Relaxed structures from a DFT study of the reaction O-H* + SiH2Cl2 → O-SiH2Cl* + HCl (first ligand exchange) on hydroxylated α-Al2O3(0001), with 15.3 bridging OH per nm²

They can include metastable forms and reference structures, such as a clean host or a free molecule. Learned potentials proposed many of the starting structures, and made any amorphous part.

A slab (Al49Cl2H23O84Si), relaxed in r2SCAN+rVV10 with the first 35 atoms held:
159
Lattice="12.5758 0 0 -6.2879 10.891 0 0 0 25" pbc="T T F"
Al 0.001 0 6
Al 8.085 1.556 6
Al 3.594 3.112 6
Al -0.897 4.668 6
Al 7.187 6.224 6
Al 2.696 7.78 6
Al -1.796 9.335 6
O 11.002 0.59 6.137
O 1.299 1.069 6.137
O 3.871 1.453 6.137
O 6.511 2.146 6.137
O 9.383 2.625 6.137
O -0.621 3.009 6.137
O 2.019 3.702 6.137
O 4.892 4.181 6.137
O 7.464 4.565 6.137
O -2.472 5.258 6.137
O 0.401 5.737 6.137
O 2.972 6.121 6.137
O 5.612 6.814 6.137
O -4.091 7.293 6.137
O -1.519 7.677 6.137
O 1.121 8.369 6.137
O 3.994 8.848 6.137
O 6.565 9.233 6.137
O -3.37 9.925 6.137
O -0.498 10.404 6.137
O 2.074 10.789 6.137
Al 5.391 1.038 7.002
Al 0.899 2.594 7.002
Al 8.984 4.149 7.002
Al 4.492 5.705 7.002
Al 0.001 7.261 7.002
Al -4.491 8.817 7.002
Al 3.594 10.373 7.002
Al 2.695 0.519 7.281
Al 10.78 2.075 7.281
Al 6.289 3.631 7.28
Al 1.797 5.187 7.28
Al -2.694 6.743 7.281
Al 5.39 8.298 7.281
Al 0.899 9.854 7.28
O 4.275 0.065 8.28
O 6.789 0.559 8.277
O 9.598 0.933 8.279
O -0.216 1.621 8.281
O 2.297 2.116 8.279
O 5.107 2.489 8.278
O 7.869 3.177 8.28
O 10.383 3.671 8.278
O 0.615 4.044 8.28
O 3.376 4.732 8.28
O 5.89 5.227 8.277
O 8.699 5.6 8.279
O -1.114 6.289 8.28
O 1.399 6.782 8.277
O 4.208 7.156 8.278
O 6.97 7.845 8.28
O -3.092 8.338 8.278
O -0.284 8.712 8.278
O 2.479 9.401 8.28
O 4.992 9.894 8.278
O -4.775 10.269 8.279
Al 3.596 3.111 9.15
Al -0.896 4.667 9.15
Al 2.696 7.778 9.15
Al -1.795 9.334 9.15
Al 8.086 1.554 9.151
Al 7.187 6.222 9.151
Al -6.287 10.89 9.151
Al 5.388 1.038 9.61
Al 0.896 2.595 9.612
Al 8.98 4.15 9.611
Al 4.489 5.706 9.61
Al -0.002 7.262 9.611
Al -4.494 8.816 9.611
Al 3.591 10.373 9.612
O 8.361 0.121 10.464
O 11.186 0.478 10.469
O 1.112 0.966 10.467
O 3.866 1.676 10.459
O 6.696 2.033 10.464
O 9.198 2.521 10.466
O -0.621 3.233 10.467
O 2.2 3.589 10.478
O 4.703 4.075 10.462
O 7.461 4.788 10.462
O -2.289 5.145 10.467
O 0.214 5.631 10.465
O 2.969 6.342 10.462
O 5.797 6.702 10.464
O 8.298 7.188 10.466
O -1.521 7.9 10.464
O 1.305 8.259 10.464
O 3.807 8.743 10.465
O 6.564 9.456 10.464
O -3.187 9.812 10.467
O -0.685 10.3 10.465
Al 2.695 0.517 11.38
Al 10.78 2.073 11.388
Al 6.289 3.628 11.386
Al 1.798 5.187 11.391
Al -2.695 6.741 11.387
Al 5.391 8.296 11.387
Al 0.9 9.852 11.386
Al 12.554 0.019 11.723
Al 8.062 1.577 11.722
Al 3.575 3.13 11.721
Al -0.922 4.687 11.718
Al 7.163 6.242 11.723
Al 2.673 7.8 11.72
Al -1.819 9.355 11.721
O 6.938 0.443 12.609
H 4.828 0.598 12.64
O 9.603 1.1 12.568
O -0.422 1.541 12.632
O 2.459 1.995 12.623
O 5.116 2.649 12.554
O 7.659 3.097 12.628
O -2.044 3.555 12.61
O 0.617 4.219 12.585
O 3.18 4.654 12.636
O 6.03 5.113 12.597
H 3.932 5.273 12.637
O 8.705 5.765 12.566
O -1.32 6.209 12.627
O 1.543 6.668 12.598
H -0.569 6.827 12.644
O 4.214 7.321 12.56
O 6.763 7.763 12.629
O -2.943 8.222 12.61
O -0.279 8.88 12.568
O 2.271 9.319 12.629
O 5.141 9.778 12.609
O -4.767 10.436 12.567
O -2.217 10.878 12.627
H 0.329 2.156 12.661
H 8.408 3.716 12.653
H 7.517 8.377 12.651
H 3.025 9.932 12.652
H 7.333 0.161 13.437
H 2.902 1.668 13.41
H -1.643 3.268 13.434
H 6.375 4.838 13.45
H 1.918 6.424 13.449
H -2.547 7.935 13.436
H 5.528 9.486 13.437
H 9.769 1.361 13.473
H 5.289 2.887 13.465
H 0.736 4.567 13.469
H 8.87 6.018 13.474
H 4.381 7.54 13.477
H -0.117 9.151 13.471
H -4.604 10.702 13.471
H 2.289 3.495 14.943
Cl 2.824 6.239 15.74
Cl 5.065 3.738 15.765
Si 3.08 4.217 15.949
H 2.7 3.887 17.334

A slab (Al49Cl2H23O84Si), relaxed in r2SCAN+rVV10 with the first 35 atoms held:
159
Lattice="12.5758 0 0 -6.2879 10.891 0 0 0 25" pbc="T T F"
Al 0.001 0 6
Al 8.085 1.556 6
Al 3.594 3.112 6
Al -0.897 4.668 6
Al 7.187 6.224 6
Al 2.696 7.78 6
Al -1.796 9.335 6
O 11.002 0.59 6.137
O 1.299 1.069 6.137
O 3.871 1.453 6.137
O 6.511 2.146 6.137
O 9.383 2.625 6.137
O -0.621 3.009 6.137
O 2.019 3.702 6.137
O 4.892 4.181 6.137
O 7.464 4.565 6.137
O -2.472 5.258 6.137
O 0.401 5.737 6.137
O 2.972 6.121 6.137
O 5.612 6.814 6.137
O -4.091 7.293 6.137
O -1.519 7.677 6.137
O 1.121 8.369 6.137
O 3.994 8.848 6.137
O 6.565 9.233 6.137
O -3.37 9.925 6.137
O -0.498 10.404 6.137
O 2.074 10.789 6.137
Al 5.391 1.038 7.002
Al 0.899 2.594 7.002
Al 8.984 4.149 7.002
Al 4.492 5.705 7.002
Al 0.001 7.261 7.002
Al -4.491 8.817 7.002
Al 3.594 10.373 7.002
Al 2.695 0.519 7.281
Al 10.78 2.075 7.281
Al 6.289 3.631 7.28
Al 1.797 5.187 7.281
Al -2.694 6.743 7.281
Al 5.39 8.299 7.281
Al 0.899 9.854 7.28
O 4.275 0.066 8.28
O 6.789 0.559 8.277
O 9.598 0.933 8.279
O -0.216 1.621 8.28
O 2.297 2.116 8.278
O 5.106 2.49 8.279
O 7.869 3.177 8.28
O 10.381 3.671 8.277
O 0.616 4.045 8.279
O 3.377 4.733 8.281
O 5.89 5.226 8.279
O 8.699 5.601 8.278
O -1.115 6.289 8.279
O 1.4 6.782 8.278
O 4.207 7.156 8.28
O 6.969 7.844 8.281
O -3.093 8.338 8.278
O -0.284 8.712 8.278
O 2.479 9.401 8.279
O 4.992 9.894 8.278
O -4.775 10.268 8.279
Al 8.086 1.554 9.15
Al 0.001 -0.001 9.151
Al 3.594 3.11 9.15
Al -0.897 4.666 9.151
Al 7.188 6.222 9.151
Al 2.695 7.779 9.151
Al -1.795 9.334 9.151
Al 5.388 1.038 9.61
Al 0.896 2.596 9.613
Al 8.982 4.15 9.611
Al 4.489 5.706 9.61
Al -0.003 7.262 9.611
Al -4.494 8.818 9.611
Al 3.591 10.373 9.611
O 8.361 0.12 10.463
O 11.186 0.477 10.467
O 1.113 0.966 10.467
O 3.867 1.677 10.461
O 6.698 2.033 10.462
O 9.198 2.52 10.466
O -0.626 3.232 10.459
O 2.208 3.592 10.471
O 4.704 4.078 10.472
O 7.462 4.788 10.463
O -2.29 5.146 10.467
O 0.212 5.631 10.462
O 2.971 6.34 10.47
O 5.795 6.699 10.47
O 8.297 7.187 10.466
O -1.521 7.901 10.463
O 1.305 8.258 10.465
O 3.807 8.743 10.465
O 6.564 9.456 10.462
O -3.187 9.813 10.466
O -0.684 10.3 10.466
Al 2.696 0.518 11.387
Al 10.782 2.074 11.387
Al 6.294 3.628 11.38
Al 1.79 5.185 11.388
Al -2.694 6.741 11.387
Al 5.393 8.298 11.385
Al 0.899 9.852 11.387
Al 12.554 0.021 11.723
Al 8.066 1.574 11.721
Al 3.577 3.127 11.722
Al -0.922 4.688 11.723
Al 7.164 6.243 11.724
Al 2.673 7.8 11.721
Al -1.82 9.355 11.722
O 5.124 2.642 12.546
O 0.624 4.213 12.55
O 6.941 0.444 12.611
H 4.82 0.601 12.641
O 9.606 1.099 12.567
O -0.422 1.543 12.627
O 2.448 2.006 12.61
H 0.332 2.156 12.645
O 7.662 3.096 12.626
O -2.045 3.555 12.609
H 8.418 3.709 12.65
O 6.042 5.107 12.616
H 3.933 5.278 12.617
O 8.705 5.766 12.567
O -1.323 6.21 12.625
O 1.536 6.671 12.591
H -0.568 6.823 12.646
O 4.215 7.323 12.567
O 6.762 7.765 12.627
O -2.945 8.223 12.609
H 7.517 8.377 12.65
O -0.279 8.882 12.569
O 2.273 9.319 12.628
O 5.141 9.778 12.609
O -4.768 10.436 12.565
O -2.221 10.878 12.626
O 3.184 4.654 12.65
H 3.025 9.934 12.651
H 7.34 0.156 13.436
H 2.817 1.721 13.449
H -1.657 3.276 13.442
H 6.454 4.803 13.429
H -2.553 7.939 13.438
H 5.535 9.497 13.439
H 9.775 1.352 13.474
H 5.341 2.82 13.46
H 0.804 4.376 13.476
H 8.877 6.017 13.474
H 1.851 6.418 13.461
H 4.38 7.604 13.467
H -0.118 9.145 13.474
H -4.595 10.673 13.476
H 4.522 3.902 14.937
H 3.391 6.13 14.912
Si 3.539 4.809 15.536
Cl 1.71 3.886 15.669
Cl 4.184 5.155 17.455

A slab (Al49Cl2H23O84Si), relaxed in r2SCAN+rVV10 with the first 35 atoms held:
159
Lattice="12.5758 0 0 -6.2879 10.891 0 0 0 25" pbc="T T F"
Al 0.001 0 6
Al 8.085 1.556 6
Al 3.594 3.112 6
Al -0.897 4.668 6
Al 7.187 6.224 6
Al 2.696 7.78 6
Al -1.796 9.335 6
O 11.002 0.59 6.137
O 1.299 1.069 6.137
O 3.871 1.453 6.137
O 6.511 2.146 6.137
O 9.383 2.625 6.137
O -0.621 3.009 6.137
O 2.019 3.702 6.137
O 4.892 4.181 6.137
O 7.464 4.565 6.137
O -2.472 5.258 6.137
O 0.401 5.737 6.137
O 2.972 6.121 6.137
O 5.612 6.814 6.137
O -4.091 7.293 6.137
O -1.519 7.677 6.137
O 1.121 8.369 6.137
O 3.994 8.848 6.137
O 6.565 9.233 6.137
O -3.37 9.925 6.137
O -0.498 10.404 6.137
O 2.074 10.789 6.137
Al 5.391 1.038 7.002
Al 0.899 2.594 7.002
Al 8.984 4.149 7.002
Al 4.492 5.705 7.002
Al 0.001 7.261 7.002
Al -4.491 8.817 7.002
Al 3.594 10.373 7.002
Al 2.695 0.519 7.281
Al 10.78 2.075 7.281
Al 6.289 3.631 7.281
Al 1.797 5.187 7.281
Al -2.695 6.742 7.28
Al 5.39 8.298 7.281
Al 0.899 9.855 7.281
O 4.275 0.066 8.28
O 6.789 0.559 8.278
O 9.597 0.932 8.279
O -0.216 1.621 8.28
O 2.297 2.115 8.277
O 5.106 2.489 8.279
O 7.868 3.177 8.281
O 10.381 3.671 8.277
O 0.615 4.045 8.278
O 3.377 4.733 8.28
O 5.891 5.227 8.278
O 8.699 5.601 8.279
O -1.115 6.289 8.28
O 1.399 6.783 8.279
O 4.208 7.156 8.279
O 6.97 7.845 8.28
O -3.092 8.338 8.278
O -0.283 8.712 8.279
O 2.478 9.4 8.282
O 4.992 9.894 8.278
O -4.775 10.268 8.279
Al -1.795 9.335 9.148
Al 8.086 1.554 9.151
Al 3.594 3.11 9.15
Al -0.898 4.666 9.15
Al 7.187 6.222 9.151
Al 2.697 7.777 9.153
Al -6.287 10.89 9.151
Al 5.387 1.04 9.611
Al 0.895 2.594 9.611
Al 8.98 4.15 9.612
Al 4.489 5.705 9.612
Al -0.002 7.261 9.61
Al -4.495 8.818 9.611
Al 3.591 10.373 9.612
O 8.36 0.121 10.464
O 11.185 0.478 10.467
O 1.112 0.964 10.465
O 3.868 1.676 10.463
O 6.694 2.033 10.469
O 9.197 2.52 10.466
O -0.624 3.232 10.461
O 2.203 3.589 10.465
O 4.706 4.075 10.465
O 7.462 4.789 10.464
O -2.288 5.145 10.467
O 0.214 5.633 10.464
O 2.969 6.344 10.463
O 5.796 6.701 10.468
O 8.299 7.188 10.466
O -1.519 7.901 10.465
O 1.3 8.255 10.476
O 3.805 8.742 10.467
O 6.563 9.456 10.464
O -3.187 9.814 10.466
O -0.684 10.302 10.465
Al 2.694 0.518 11.388
Al 10.781 2.074 11.388
Al 6.289 3.629 11.388
Al 1.796 5.182 11.384
Al -2.695 6.74 11.386
Al 5.391 8.297 11.388
Al 0.9 9.854 11.384
Al 12.553 0.021 11.722
Al 8.063 1.578 11.722
Al 3.571 3.131 11.721
Al -0.917 4.685 11.721
Al 7.164 6.244 11.723
Al 2.672 7.797 11.727
Al -1.821 9.356 11.715
O 6.944 0.441 12.618
H 4.814 0.608 12.647
O 9.603 1.101 12.568
O -0.423 1.542 12.626
O 2.444 2 12.606
O 5.112 2.652 12.567
O 7.661 3.098 12.628
O -2.043 3.557 12.611
O 0.623 4.213 12.564
O 3.173 4.653 12.623
O 6.038 5.111 12.609
H 3.93 5.263 12.644
O 8.707 5.768 12.569
O -1.318 6.211 12.622
O 1.558 6.662 12.625
H -0.567 6.828 12.633
O 4.215 7.323 12.568
O 6.763 7.765 12.628
O -2.944 8.224 12.606
O -0.284 8.89 12.585
O 2.274 9.323 12.627
O 5.139 9.78 12.608
H 3.03 9.934 12.644
O -4.769 10.434 12.567
O -2.22 10.876 12.627
H 0.328 2.159 12.65
H 8.413 3.714 12.651
H 7.515 8.381 12.65
H 7.368 0.157 13.432
H 2.828 1.725 13.442
H -1.647 3.275 13.439
H 6.426 4.83 13.441
H 1.992 6.325 13.415
H -2.55 7.947 13.437
H 5.526 9.499 13.44
H 9.773 1.361 13.473
H 5.279 2.907 13.474
H 0.785 4.472 13.472
H 8.877 6.027 13.474
H 4.387 7.564 13.477
H -0.16 9.272 13.454
H -4.602 10.69 13.473
H 1.137 8.272 15.059
H -1.074 7.177 15.17
Cl 1.177 5.491 15.806
Si 0.259 7.329 15.771
Cl 0.028 7.983 17.695

A slab (Al49Cl2H23O84Si), relaxed in r2SCAN+rVV10 with the first 35 atoms held:
159
Lattice="12.5758 0 0 -6.2879 10.891 0 0 0 25" pbc="T T F"
Al 0.001 0 6
Al 8.085 1.556 6
Al 3.594 3.112 6
Al -0.897 4.668 6
Al 7.187 6.224 6
Al 2.696 7.78 6
Al -1.796 9.335 6
O 11.002 0.59 6.137
O 1.299 1.069 6.137
O 3.871 1.453 6.137
O 6.511 2.146 6.137
O 9.383 2.625 6.137
O -0.621 3.009 6.137
O 2.019 3.702 6.137
O 4.892 4.181 6.137
O 7.464 4.565 6.137
O -2.472 5.258 6.137
O 0.401 5.737 6.137
O 2.972 6.121 6.137
O 5.612 6.814 6.137
O -4.091 7.293 6.137
O -1.519 7.677 6.137
O 1.121 8.369 6.137
O 3.994 8.848 6.137
O 6.565 9.233 6.137
O -3.37 9.925 6.137
O -0.498 10.404 6.137
O 2.074 10.788 6.137
Al 5.39 1.038 7.002
Al 0.899 2.594 7.002
Al 8.984 4.149 7.002
Al 4.492 5.705 7.002
Al 0.001 7.261 7.002
Al -4.49 8.817 7.002
Al 3.594 10.373 7.002
Al 2.695 0.519 7.281
Al 10.78 2.075 7.281
Al 6.289 3.631 7.28
Al 1.797 5.187 7.281
Al -2.694 6.743 7.281
Al 5.39 8.299 7.281
Al 0.899 9.854 7.28
O 4.275 0.066 8.28
O 6.789 0.559 8.277
O 9.598 0.933 8.278
O -0.216 1.622 8.281
O 2.297 2.117 8.281
O 5.107 2.49 8.279
O 7.869 3.177 8.28
O 10.383 3.671 8.278
O 0.616 4.044 8.281
O 3.376 4.732 8.282
O 5.889 5.226 8.279
O 8.699 5.6 8.278
O -1.115 6.289 8.279
O 1.399 6.782 8.277
O 4.207 7.155 8.279
O 6.97 7.845 8.28
O -3.093 8.339 8.278
O -0.284 8.712 8.278
O 2.479 9.401 8.279
O 4.992 9.894 8.278
O -4.775 10.269 8.279
Al -0.896 4.667 9.15
Al 2.695 7.779 9.15
Al 8.087 1.554 9.15
Al 3.595 3.111 9.151
Al 7.187 6.222 9.151
Al -1.795 9.333 9.15
Al -6.287 10.89 9.152
Al 5.389 1.037 9.61
Al 0.896 2.595 9.614
Al 8.981 4.149 9.61
Al 4.488 5.707 9.611
Al -0.003 7.262 9.611
Al -4.495 8.817 9.611
Al 3.591 10.372 9.612
O 8.361 0.12 10.463
O 11.186 0.478 10.468
O 1.112 0.966 10.466
O 3.868 1.678 10.46
O 6.697 2.033 10.463
O 9.198 2.52 10.466
O -0.621 3.233 10.467
O 2.201 3.592 10.483
O 4.702 4.078 10.471
O 7.462 4.788 10.461
O -2.29 5.145 10.466
O 0.212 5.631 10.462
O 2.968 6.339 10.465
O 5.796 6.701 10.467
O 8.298 7.187 10.465
O -1.522 7.9 10.462
O 1.306 8.261 10.46
O 3.807 8.741 10.465
O 6.563 9.456 10.464
O -3.187 9.813 10.466
O -0.685 10.3 10.465
Al 2.695 0.517 11.38
Al 10.781 2.072 11.389
Al 6.294 3.629 11.381
Al 1.791 5.19 11.395
Al -2.695 6.741 11.387
Al 5.39 8.296 11.391
Al 0.9 9.852 11.386
Al 12.553 0.019 11.725
Al 8.064 1.574 11.721
Al 3.577 3.13 11.723
Al -0.924 4.687 11.718
Al 7.164 6.244 11.722
Al 2.673 7.8 11.718
Al -1.82 9.354 11.722
O 6.938 0.443 12.608
H 4.829 0.594 12.637
O 9.604 1.098 12.568
O -0.424 1.54 12.63
O 2.458 1.998 12.618
O 5.122 2.645 12.553
O 7.661 3.096 12.626
O -2.047 3.555 12.608
O 0.615 4.222 12.586
O 6.04 5.108 12.607
H 3.93 5.285 12.633
O 8.705 5.766 12.566
O -1.321 6.209 12.624
O 1.533 6.673 12.583
H -0.569 6.826 12.638
O 4.213 7.318 12.561
O 6.763 7.764 12.628
O -2.945 8.223 12.608
O -0.279 8.88 12.566
O 2.27 9.318 12.627
O 5.139 9.777 12.607
O -4.766 10.437 12.566
O -2.218 10.878 12.625
H 0.328 2.156 12.664
H 8.415 3.709 12.652
O 3.184 4.656 12.654
H 7.515 8.378 12.652
H 3.024 9.931 12.653
H 7.329 0.158 13.438
H 2.875 1.664 13.417
H -1.656 3.274 13.439
H 6.437 4.822 13.434
H -2.555 7.94 13.439
H 5.515 9.492 13.443
H 9.772 1.35 13.475
H 5.34 2.847 13.461
H 0.722 4.558 13.477
H 8.872 6.02 13.473
H 1.86 6.464 13.462
H 4.366 7.536 13.48
H -0.11 9.129 13.473
H -4.604 10.685 13.475
H 2.184 3.48 14.879
H 4.607 4.137 14.901
Si 3.269 4.251 15.494
Cl 2.75 6.239 15.634
Cl 3.452 3.557 17.422

A slab (Al49ClH22O84Si), relaxed in r2SCAN+rVV10 with the first 35 atoms held:
157
Lattice="12.5758 0 0 -6.2879 10.891 0 0 0 25" pbc="T T F"
Al 0.001 0 6
Al 8.085 1.556 6
Al 3.594 3.112 6
Al -0.897 4.668 6
Al 7.187 6.224 6
Al 2.696 7.78 6
Al -1.796 9.335 6
O 11.002 0.59 6.137
O 1.299 1.069 6.137
O 3.871 1.453 6.137
O 6.511 2.146 6.137
O 9.383 2.625 6.137
O -0.621 3.009 6.137
O 2.019 3.702 6.137
O 4.892 4.181 6.137
O 7.464 4.565 6.137
O -2.472 5.258 6.137
O 0.401 5.737 6.137
O 2.972 6.121 6.137
O 5.612 6.814 6.137
O -4.091 7.293 6.137
O -1.519 7.677 6.137
O 1.121 8.369 6.137
O 3.994 8.848 6.137
O 6.565 9.233 6.137
O -3.37 9.925 6.137
O -0.498 10.404 6.137
O 2.074 10.789 6.137
Al 5.391 1.038 7.002
Al 0.899 2.594 7.002
Al 8.984 4.149 7.002
Al 4.492 5.705 7.002
Al 0.001 7.261 7.002
Al -4.491 8.817 7.002
Al 3.594 10.373 7.002
Al 2.696 0.519 7.28
Al 10.78 2.075 7.28
Al 6.289 3.631 7.281
Al 1.797 5.187 7.281
Al -2.694 6.742 7.281
Al 5.391 8.299 7.281
Al 0.899 9.855 7.28
O 4.276 0.065 8.278
O 6.789 0.56 8.277
O 9.598 0.933 8.279
O -0.215 1.622 8.279
O 2.298 2.116 8.276
O 5.107 2.489 8.278
O 7.869 3.177 8.28
O 10.381 3.671 8.276
O 0.616 4.047 8.28
O 3.376 4.736 8.285
O 5.889 5.226 8.276
O 8.7 5.601 8.278
O -1.111 6.287 8.282
O 1.401 6.782 8.281
O 4.204 7.154 8.285
O 6.97 7.845 8.278
O -3.092 8.339 8.275
O -0.281 8.711 8.279
O 2.477 9.402 8.279
O 4.992 9.895 8.276
O -4.775 10.269 8.277
Al 0.002 -0.001 9.15
Al 3.596 3.109 9.149
Al -0.899 4.664 9.149
Al 7.186 6.222 9.149
Al -1.794 9.333 9.15
Al 8.086 1.555 9.153
Al 2.692 7.784 9.15
Al 5.39 1.036 9.611
Al 0.896 2.593 9.609
Al 8.98 4.149 9.611
Al 4.488 5.706 9.614
Al -0.002 7.263 9.613
Al -4.492 8.818 9.608
Al 3.591 10.376 9.611
O 8.361 0.12 10.464
O 11.188 0.48 10.465
O 1.114 0.966 10.465
O 3.871 1.676 10.463
O 6.696 2.033 10.468
O 9.197 2.52 10.466
O -0.625 3.236 10.454
O 2.21 3.586 10.463
O 4.707 4.077 10.468
O 7.462 4.788 10.462
O -2.286 5.147 10.464
O 0.225 5.641 10.482
O 2.957 6.341 10.49
O 5.8 6.701 10.459
O 8.297 7.188 10.462
O -1.526 7.897 10.456
O 1.31 8.252 10.474
O 3.809 8.742 10.458
O 6.566 9.459 10.458
O -3.186 9.814 10.464
O -0.683 10.297 10.46
Al 2.697 0.517 11.386
Al 10.782 2.077 11.386
Al 6.294 3.629 11.388
Al 1.804 5.166 11.387
Al -2.7 6.742 11.383
Al 5.401 8.303 11.378
Al 0.9 9.853 11.391
Al 12.555 0.022 11.722
Al 8.064 1.573 11.728
Al 3.58 3.124 11.72
Al -0.92 4.694 11.72
Al 7.163 6.244 11.721
Al 2.689 7.804 11.72
Al -1.819 9.356 11.719
O 0.631 4.216 12.532
O 4.242 7.326 12.531
O -0.274 8.872 12.538
O 6.936 0.44 12.604
H 4.827 0.593 12.65
O 9.609 1.103 12.567
O -0.42 1.546 12.623
O 2.447 2.003 12.611
H 0.341 2.151 12.632
O 5.117 2.655 12.568
O 7.663 3.097 12.628
O -2.04 3.562 12.608
O 3.175 4.653 12.626
O 6.037 5.113 12.608
H 3.934 5.263 12.633
O 8.704 5.766 12.564
O -1.324 6.217 12.62
H -0.617 6.882 12.611
O 6.769 7.769 12.621
O -2.944 8.224 12.605
H 7.526 8.379 12.647
O 2.279 9.315 12.627
O 5.14 9.783 12.599
O -4.767 10.437 12.563
O -2.22 10.877 12.623
H 8.415 3.712 12.651
O 1.602 6.698 12.743
H 3.03 9.933 12.661
H 2.838 1.713 13.438
H -1.661 3.28 13.444
H 6.426 4.832 13.44
H -2.566 7.954 13.446
H 5.506 9.497 13.439
H 7.28 0.152 13.453
H 9.774 1.343 13.477
H 5.287 2.901 13.476
H 0.829 4.319 13.464
H 8.879 6.018 13.47
H 4.433 7.498 13.452
H -0.1 9.015 13.47
H -4.595 10.674 13.474
Si 1.763 6.534 14.337
H 1.302 5.224 14.851
H 3.112 6.815 14.866
Cl 0.546 7.858 15.403

A slab (Al49ClH22O84Si), relaxed in r2SCAN+rVV10 with the first 35 atoms held:
157
Lattice="12.5758 0 0 -6.2879 10.891 0 0 0 25" pbc="T T F"
Al 0.001 0 6
Al 8.085 1.556 6
Al 3.594 3.112 6
Al -0.897 4.668 6
Al 7.187 6.224 6
Al 2.696 7.78 6
Al -1.796 9.335 6
O 11.002 0.59 6.137
O 1.299 1.069 6.137
O 3.871 1.453 6.137
O 6.511 2.146 6.137
O 9.383 2.625 6.137
O -0.621 3.009 6.137
O 2.019 3.702 6.137
O 4.892 4.181 6.137
O 7.464 4.565 6.137
O -2.472 5.258 6.137
O 0.401 5.737 6.137
O 2.972 6.121 6.137
O 5.612 6.814 6.137
O -4.091 7.293 6.137
O -1.519 7.677 6.137
O 1.121 8.369 6.137
O 3.994 8.848 6.137
O 6.565 9.233 6.137
O -3.37 9.925 6.137
O -0.498 10.404 6.137
O 2.074 10.789 6.137
Al 5.391 1.038 7.002
Al 0.899 2.594 7.002
Al 8.984 4.149 7.002
Al 4.492 5.705 7.002
Al 0.001 7.261 7.002
Al -4.491 8.817 7.002
Al 3.594 10.373 7.002
Al 2.695 0.519 7.279
Al 10.78 2.075 7.28
Al 6.289 3.631 7.28
Al 1.798 5.187 7.281
Al -2.694 6.742 7.281
Al 5.391 8.299 7.281
Al 0.899 9.855 7.28
O 4.277 0.065 8.278
O 6.79 0.56 8.278
O 9.598 0.933 8.278
O -0.215 1.622 8.279
O 2.298 2.115 8.275
O 5.107 2.488 8.278
O 7.869 3.177 8.28
O 10.381 3.671 8.277
O 0.616 4.047 8.28
O 3.376 4.735 8.283
O 5.89 5.226 8.274
O 8.7 5.6 8.278
O -1.111 6.288 8.284
O 1.4 6.783 8.281
O 4.204 7.154 8.284
O 6.971 7.845 8.277
O -3.091 8.338 8.276
O -0.281 8.711 8.28
O 2.476 9.402 8.28
O 4.992 9.895 8.277
O -4.775 10.268 8.277
Al 3.596 3.109 9.149
Al 7.185 6.222 9.149
Al -1.794 9.334 9.147
Al 0.002 0 9.151
Al 8.087 1.556 9.152
Al -0.897 4.663 9.151
Al 2.694 7.783 9.152
Al 5.39 1.038 9.61
Al 0.897 2.593 9.61
Al 8.981 4.151 9.611
Al 4.487 5.706 9.616
Al 0 7.261 9.613
Al -4.495 8.819 9.608
Al 3.593 10.375 9.611
O 8.362 0.12 10.464
O 11.187 0.481 10.465
O 1.112 0.966 10.465
O 3.872 1.673 10.462
O 6.697 2.032 10.468
O 9.199 2.522 10.466
O -0.624 3.237 10.456
O 2.21 3.584 10.46
O 4.709 4.074 10.463
O 7.463 4.788 10.462
O -2.285 5.148 10.466
O 0.226 5.642 10.486
O 2.952 6.34 10.484
O 5.802 6.701 10.455
O 8.298 7.188 10.46
O -1.522 7.898 10.463
O 1.305 8.253 10.48
O 3.806 8.742 10.456
O 6.564 9.459 10.459
O -3.187 9.815 10.462
O -0.682 10.299 10.463
Al 2.694 0.518 11.387
Al 10.783 2.079 11.386
Al 6.293 3.629 11.389
Al 1.811 5.163 11.396
Al -2.706 6.741 11.38
Al 5.4 8.3 11.385
Al 0.903 9.854 11.386
Al 12.552 0.02 11.725
Al 8.066 1.576 11.724
Al 3.582 3.123 11.718
Al -0.916 4.697 11.722
Al 7.16 6.244 11.72
Al 2.695 7.799 11.721
Al -1.823 9.359 11.712
O 0.632 4.218 12.538
O 4.246 7.323 12.516
O 6.943 0.437 12.61
H 4.819 0.603 12.649
O 9.608 1.108 12.569
O -0.42 1.547 12.623
O 2.446 2.001 12.606
H 0.342 2.151 12.633
O 5.118 2.65 12.568
O 7.663 3.097 12.627
O -2.035 3.567 12.611
O 3.17 4.64 12.619
O 6.035 5.112 12.604
O 8.704 5.767 12.564
O -1.32 6.227 12.624
H -0.634 6.912 12.576
O 6.771 7.769 12.619
O -2.949 8.227 12.599
H 7.526 8.381 12.645
O -0.283 8.876 12.564
O 2.273 9.312 12.631
O 5.132 9.784 12.596
O -4.768 10.437 12.563
O -2.218 10.875 12.625
H 8.413 3.714 12.653
H 3.912 5.266 12.661
O 1.617 6.696 12.743
H 3.032 9.92 12.672
H 7.333 0.16 13.443
H 2.828 1.721 13.44
H -1.647 3.278 13.441
H 6.408 4.844 13.447
H -2.579 7.956 13.442
H 5.463 9.492 13.448
H 9.772 1.359 13.477
H 5.279 2.91 13.475
H 0.843 4.333 13.465
H 8.866 6.022 13.471
H 4.4 7.434 13.454
H -0.157 9.171 13.466
H -4.601 10.673 13.475
Si 1.445 6.707 14.34
H 0.523 7.753 14.826
H 0.988 5.399 14.864
Cl 3.184 7.058 15.434
